Relaxed structures: F-43m ZnS(100) on I-42m Ag2ZnSnS4(001)

2 cells of ZnS(100) on 1 of Ag2ZnSnS4(001), with [001] along [100]; the film is strained by +1.5% and +1.5% in the plane and −1.8% along its normal. The learned potential PET-MAD placed the film on the substrate, for up to three pairs of terminations. DFT then relaxed up to 6 Å on each side of the interface, with the rest of the substrate held and the rest of the film rigid, and the same atoms of each slab alone.

The interface (8 Ag, 30 S, 4 Sn and 18 Zn atoms), relaxed in r2SCAN+rVV10:
60
Lattice="5.4507 0 0 0 5.4507 0 0 0 53.76" pbc="T T F"
Ag 2.716 0.005 6.674
S 1.13 1.625 7.085
S 4.308 3.839 7.081
Sn 5.448 0.004 8.531
Zn 2.724 2.728 8.472
S 4.025 1.396 9.921
S 1.421 4.066 9.92
Ag 2.725 0 11.562
Ag 0 2.725 11.562
S 1.328 1.328 13.201
S 4.122 4.122 13.201
Zn 0 0 14.599
Sn 2.725 2.725 14.599
S 4.122 1.328 15.998
S 1.328 4.122 15.998
Ag 2.725 0 17.637
Ag 0 2.725 17.637
S 1.397 1.397 19.277
S 4.054 4.054 19.277
Sn 0 0 20.675
Zn 2.725 2.725 20.675
S 4.054 1.397 22.074
S 1.397 4.054 22.074
Ag 2.725 0 23.713
Ag 0 2.725 23.713
S 1.295 1.323 25.357
S 4.12 4.088 25.357
Sn 2.71 2.701 26.757
Zn 5.436 5.426 26.756
S 4.033 1.225 28.153
S 1.38 4.171 28.154
Ag 5.434 2.69 29.649
Zn 2.709 5.419 29.758
S 1.4 1.272 31.047
S 4.02 4.115 31.044
Zn 2.711 2.693 32.353
Zn 5.435 5.417 32.362
S 4.083 1.342 33.673
S 1.337 4.041 33.673
Zn 5.436 2.691 35.001
Zn 2.711 5.417 34.979
S 1.348 1.329 36.306
S 4.074 4.054 36.306
Zn 2.711 2.692 37.624
Zn 5.436 5.417 37.624
S 4.074 1.329 38.942
S 1.348 4.054 38.942
Zn 5.436 2.692 40.261
Zn 2.711 5.417 40.261
S 1.348 1.329 41.579
S 4.074 4.054 41.579
Zn 2.71 2.692 42.898
Zn 5.435 5.419 42.875
S 4.084 1.318 44.213
S 1.335 4.067 44.212
Zn 5.432 2.695 45.542
Zn 2.706 5.419 45.543
S 1.478 1.464 46.905
S 3.938 3.924 46.905
Zn 5.435 5.42 47.086

The strained slab of F-43m ZnS(100) alone (14 S and 14 Zn atoms), relaxed in r2SCAN+rVV10:
28
Lattice="5.4507 0 0 0 5.4507 0 0 0 30.24" pbc="T T F"
Zn 2.707 5.414 6.976
S 1.214 1.46 7.156
S 4.204 3.918 7.153
Zn 2.713 2.686 8.516
Zn 5.436 5.412 8.514
S 4.064 1.314 9.851
S 1.358 4.06 9.85
Zn 5.437 2.687 11.156
Zn 2.711 5.411 11.177
S 1.347 1.323 12.483
S 4.072 4.048 12.483
Zn 2.709 2.685 13.801
Zn 5.435 5.41 13.801
S 4.072 1.323 15.12
S 1.347 4.048 15.12
Zn 5.435 2.685 16.438
Zn 2.709 5.41 16.438
S 1.347 1.323 17.756
S 4.072 4.048 17.756
Zn 2.708 2.686 19.076
Zn 5.433 5.412 19.052
S 4.082 1.312 20.39
S 1.333 4.061 20.389
Zn 5.43 2.688 21.72
Zn 2.705 5.413 21.72
S 1.476 1.458 23.082
S 3.936 3.918 23.082
Zn 5.433 5.413 23.264

The interface (8 Ag, 30 S, 4 Sn and 18 Zn atoms), relaxed in r2SCAN+rVV10:
60
Lattice="5.4507 0 0 0 5.4507 0 0 0 57.6" pbc="T T F"
Ag 2.716 0.005 7.26
S 1.13 1.625 7.671
S 4.308 3.839 7.667
Sn 5.448 0.004 9.117
Zn 2.724 2.728 9.058
S 4.025 1.396 10.506
S 1.421 4.066 10.506
Ag 2.725 0 12.147
Ag 0 2.725 12.147
S 1.328 1.328 13.787
S 4.122 4.122 13.787
Zn 0 0 15.185
Sn 2.725 2.725 15.185
S 4.122 1.328 16.584
S 1.328 4.122 16.584
Ag 2.725 0 18.223
Ag 0 2.725 18.223
S 1.397 1.397 19.863
S 4.054 4.054 19.863
Sn 0 0 21.261
Zn 2.725 2.725 21.261
S 4.054 1.397 22.66
S 1.397 4.054 22.66
Ag 2.725 0 24.299
Ag 0 2.725 24.299
S 1.322 1.343 25.949
S 4.155 4.125 25.935
Sn 2.75 2.739 27.332
Zn 0.007 5.446 27.377
S 3.932 1.166 28.754
S 1.498 4.252 28.76
Ag 0.317 2.376 29.734
S 1.627 1.025 31.454
Zn 0.379 0.18 33.03
Zn 2.476 2.275 33.026
S 4.18 1.216 34.268
S 1.439 3.924 34.268
Zn 0.087 2.567 35.614
Zn 2.845 5.259 35.588
S 1.469 1.185 36.906
S 4.186 3.919 36.926
Zn 2.827 2.552 38.233
Zn 0.102 5.277 38.233
S 4.19 1.19 39.551
S 1.464 3.915 39.551
Zn 0.102 2.552 40.87
Zn 2.827 5.277 40.87
S 1.464 1.19 42.188
S 4.19 3.915 42.188
Zn 2.827 2.552 43.507
Zn 0.102 5.277 43.507
S 4.189 1.189 44.838
S 1.464 3.915 44.807
Zn 0.117 2.573 46.138
Zn 2.805 5.259 46.14
S 1.462 1.193 47.47
S 4.19 3.918 47.47
Zn 5.222 0.161 48.702
Zn 3.154 2.23 48.699
S 4.18 1.189 50.299

The strained slab of F-43m ZnS(100) alone (14 S and 14 Zn atoms), relaxed in r2SCAN+rVV10:
28
Lattice="5.4507 0 0 0 5.4507 0 0 0 32" pbc="T T F"
S 1.474 1.19 6.555
Zn 0.451 0.16 8.165
Zn 2.504 2.212 8.166
S 4.202 1.186 9.403
S 1.476 3.912 9.403
Zn 0.093 2.568 10.733
Zn 2.858 5.255 10.733
S 1.475 1.185 12.035
S 4.2 3.91 12.06
Zn 2.837 2.548 13.363
Zn 0.112 5.273 13.363
S 4.2 1.185 14.681
S 1.475 3.91 14.681
Zn 0.112 2.548 16
Zn 2.837 5.273 16
S 1.475 1.185 17.318
S 4.2 3.91 17.318
Zn 2.837 2.548 18.637
Zn 0.112 5.273 18.637
S 1.474 3.911 19.937
S 4.199 1.184 19.968
Zn 0.128 2.568 21.268
Zn 2.815 5.255 21.27
S 1.472 1.188 22.6
S 4.201 3.913 22.6
Zn 5.233 0.157 23.832
Zn 3.164 2.226 23.829
S 4.191 1.185 25.428
